Relaxed crystal structures

Ti3BO (R-3m), relaxed in r2SCAN:
{"group": "R-3m", "cell": {"a": 2.979, "c": 45.604}, "sites": [["Ti", "6c", 0, 0, 0.0358], ["Ti", "6c", 0, 0, 0.2472], ["Ti", "6c", 0, 0, 0.1422], ["B", "6c", 0, 0, 0.3335], ["O", "6c", 0, 0, 0.4476]]}

Ti3B (Cmcm), relaxed in r2SCAN:
{"group": "Cmcm", "cell": {"a": 3.207, "b": 9.683, "c": 7.29}, "sites": [["Ti", "4c", 0, 0.0804, 0.25], ["Ti", "8f", 0, 0.3569, 0.0572], ["B", "4c", 0, 0.7555, 0.25]]}

TiBe3O (P3), relaxed in r2SCAN:
{"group": "P3", "cell": {"a": 4.605, "c": 38.908}, "sites": [["O", "3d", 0.3421, -0.0013, 0], ["Be", "1a", 0, 0, 0.0123], ["Be", "1b", "1/3", "2/3", 0.0152], ["Be", "1c", "2/3", "1/3", 0.0151], ["O", "1a", 0, 0, 0.0555], ["O", "1b", "1/3", "2/3", 0.0568], ["O", "1c", "2/3", "1/3", 0.0567], ["Be", "3d", 0.3315, 0, 0.0707], ["O", "3d", 0.3325, 0.0001, 0.1127], ["Be", "1a", 0, 0, 0.1272], ["Be", "1b", "1/3", "2/3", 0.127], ["Be", "1c", "2/3", "1/3", 0.127], ["O", "1a", 0, 0, 0.1692], ["O", "1b", "1/3", "2/3", 0.1691], ["O", "1c", "2/3", "1/3", 0.1691], ["Be", "3d", 0.3354, 0.0019, 0.1834], ["O", "3d", 0.323, 0.9896, 0.2254], ["Be", "1a", 0, 0, 0.2392], ["Be", "1b", "1/3", "2/3", 0.2393], ["Ti", "1c", "2/3", "1/3", 0.2592], ["Be", "3d", 0.1656, 0.3306, 0.2978], ["Ti", "1c", "2/3", "1/3", 0.3306], ["Be", "1b", "1/3", "2/3", 0.3451], ["Ti", "1a", 0, 0, 0.3576], ["Be", "3d", 0.5006, 0.0013, 0.3919], ["Ti", "1a", 0, 0, 0.4275], ["Be", "1c", "2/3", "1/3", 0.4392], ["Ti", "1b", "1/3", "2/3", 0.4514], ["Be", "3d", 0.8334, 0.6668, 0.4869], ["Ti", "1b", "1/3", "2/3", 0.5226], ["Be", "1a", 0, 0, 0.5345], ["Ti", "1c", "2/3", "1/3", 0.5463], ["Be", "3d", 0.1666, 0.3333, 0.582], ["Ti", "1c", "2/3", "1/3", 0.6176], ["Be", "1b", "1/3", "2/3", 0.6295], ["Ti", "1a", 0, 0, 0.6414], ["Be", "3d", 0.5001, 0.0001, 0.6771], ["Ti", "1a", 0, 0, 0.7127], ["Be", "1c", "2/3", "1/3", 0.7247], ["Ti", "1b", "1/3", "2/3", 0.7364], ["Be", "3d", 0.8333, 0.6665, 0.7721], ["Ti", "1b", "1/3", "2/3", 0.8082], ["Be", "1a", 0, 0, 0.8195], ["Ti", "1c", "2/3", "1/3", 0.8313], ["Be", "3d", 0.1672, 0.3348, 0.867], ["Ti", "1c", "2/3", "1/3", 0.9056], ["Be", "1b", "1/3", "2/3", 0.9157], ["Ti", "1a", 0, 0, 0.9227], ["Be", "3d", 0.4504, 0.0079, 0.9589]]}

BeSi3O (P1), relaxed in r2SCAN:
{"group": "P1", "cell": {"a": 3.834, "b": 3.812, "c": 20.703, "alpha": 89.07, "beta": 90.61, "gamma": 89.12}, "sites": [["Si", "1a", 0.5, 0, 0], ["Si", "1a", 0.4699, 0.4962, 0.0666], ["Si", "1a", -0.0268, 0.5053, 0.1323], ["Si", "1a", -0.0233, 0.9993, 0.1986], ["Si", "1a", 0.4807, 0.9931, 0.2645], ["Si", "1a", 0.4841, 0.4871, 0.3308], ["Si", "1a", -0.012, 0.4813, 0.3967], ["Si", "1a", -0.0082, 0.9753, 0.4629], ["Si", "1a", 0.4957, 0.9694, 0.5288], ["Si", "1a", 0.4995, 0.4634, 0.5952], ["Si", "1a", 0.0034, 0.4575, 0.6614], ["Si", "1a", 0.0057, 0.9513, 0.7299], ["O", "1a", 0.2495, 0.1641, 0.7859], ["O", "1a", 0.768, 0.7243, 0.7854], ["Be", "1a", 0.5109, 0.9372, 0.8309], ["Be", "1a", 0.0098, 0.4435, 0.8277], ["O", "1a", 0.256, 0.6743, 0.8787], ["O", "1a", 0.7685, 0.2016, 0.8745], ["Be", "1a", 0.0143, 0.9579, 0.9258], ["Be", "1a", 0.4925, 0.3979, 0.918]]}

Ti3BeO (Cmcm), relaxed in r2SCAN:
{"group": "Cmcm", "cell": {"a": 3.055, "b": 10.186, "c": 7.954}, "sites": [["Ti", "4c", 0, 0.0567, 0.25], ["Ti", "8f", 0, 0.3657, 0.0505], ["Be", "4c", 0, 0.7442, 0.25], ["O", "4a", 0, 0, 0]]}

CoBe3O (P-4m2), relaxed in PBEsol:
{"group": "P-4m2", "cell": {"a": 2.629, "c": 22.612}, "sites": [["Be", "1a", 0, 0, 0], ["O", "2g", 0, 0.5, 0.0428], ["Be", "2f", 0.5, 0.5, 0.0856], ["O", "2g", 0, 0.5, 0.8716], ["Be", "2e", 0, 0, 0.1737], ["Co", "2f", 0.5, 0.5, 0.2373], ["Be", "2e", 0, 0, 0.2866], ["Be", "2f", 0.5, 0.5, 0.341], ["Co", "2e", 0, 0, 0.3936], ["Be", "2f", 0.5, 0.5, 0.4439], ["Be", "1d", 0, 0, 0.5]]}

CoBe3O (P-4m2), relaxed in r2SCAN:
{"group": "P-4m2", "cell": {"a": 2.64, "c": 89.094}, "sites": [["Be", "1a", 0, 0, 0], ["O", "2g", 0, 0.5, 0.0108], ["Be", "2f", 0.5, 0.5, 0.0216], ["O", "2g", 0, 0.5, 0.9676], ["Be", "2e", 0, 0, 0.0432], ["O", "2g", 0, 0.5, 0.054], ["Be", "2f", 0.5, 0.5, 0.0648], ["O", "2g", 0, 0.5, 0.9244], ["Be", "2e", 0, 0, 0.0864], ["O", "2g", 0, 0.5, 0.0972], ["Be", "2f", 0.5, 0.5, 0.108], ["O", "2g", 0, 0.5, 0.8812], ["Be", "2e", 0, 0, 0.1296], ["O", "2g", 0, 0.5, 0.1404], ["Be", "2f", 0.5, 0.5, 0.1512], ["O", "2g", 0, 0.5, 0.838], ["Be", "2e", 0, 0, 0.1734], ["Be", "2f", 0.5, 0.5, 0.1899], ["Co", "2e", 0, 0, 0.2011], ["Be", "2f", 0.5, 0.5, 0.2152], ["Be", "2e", 0, 0, 0.2289], ["Co", "2f", 0.5, 0.5, 0.2421], ["Be", "2e", 0, 0, 0.2555], ["Be", "2f", 0.5, 0.5, 0.2696], ["Co", "2e", 0, 0, 0.2829], ["Be", "2f", 0.5, 0.5, 0.2961], ["Be", "2e", 0, 0, 0.3103], ["Co", "2f", 0.5, 0.5, 0.3235], ["Be", "2e", 0, 0, 0.3367], ["Be", "2f", 0.5, 0.5, 0.3508], ["Co", "2e", 0, 0, 0.3641], ["Be", "2f", 0.5, 0.5, 0.3773], ["Be", "2e", 0, 0, 0.3914], ["Co", "2f", 0.5, 0.5, 0.4046], ["Be", "2e", 0, 0, 0.4178], ["Be", "2f", 0.5, 0.5, 0.432], ["Co", "2e", 0, 0, 0.4452], ["Be", "2f", 0.5, 0.5, 0.4586], ["Be", "2e", 0, 0, 0.4725], ["Co", "2f", 0.5, 0.5, 0.4857], ["Be", "1d", 0, 0, 0.5]]}

Ti3BO (Cmcm), relaxed in PBEsol:
{"group": "Cmcm", "cell": {"a": 3.067, "b": 9.782, "c": 7.474}, "sites": [["Ti", "4c", 0, 0.076, 0.25], ["Ti", "8f", 0, 0.36, 0.0637], ["B", "4c", 0, 0.7416, 0.25], ["O", "4a", 0, 0, 0]]}
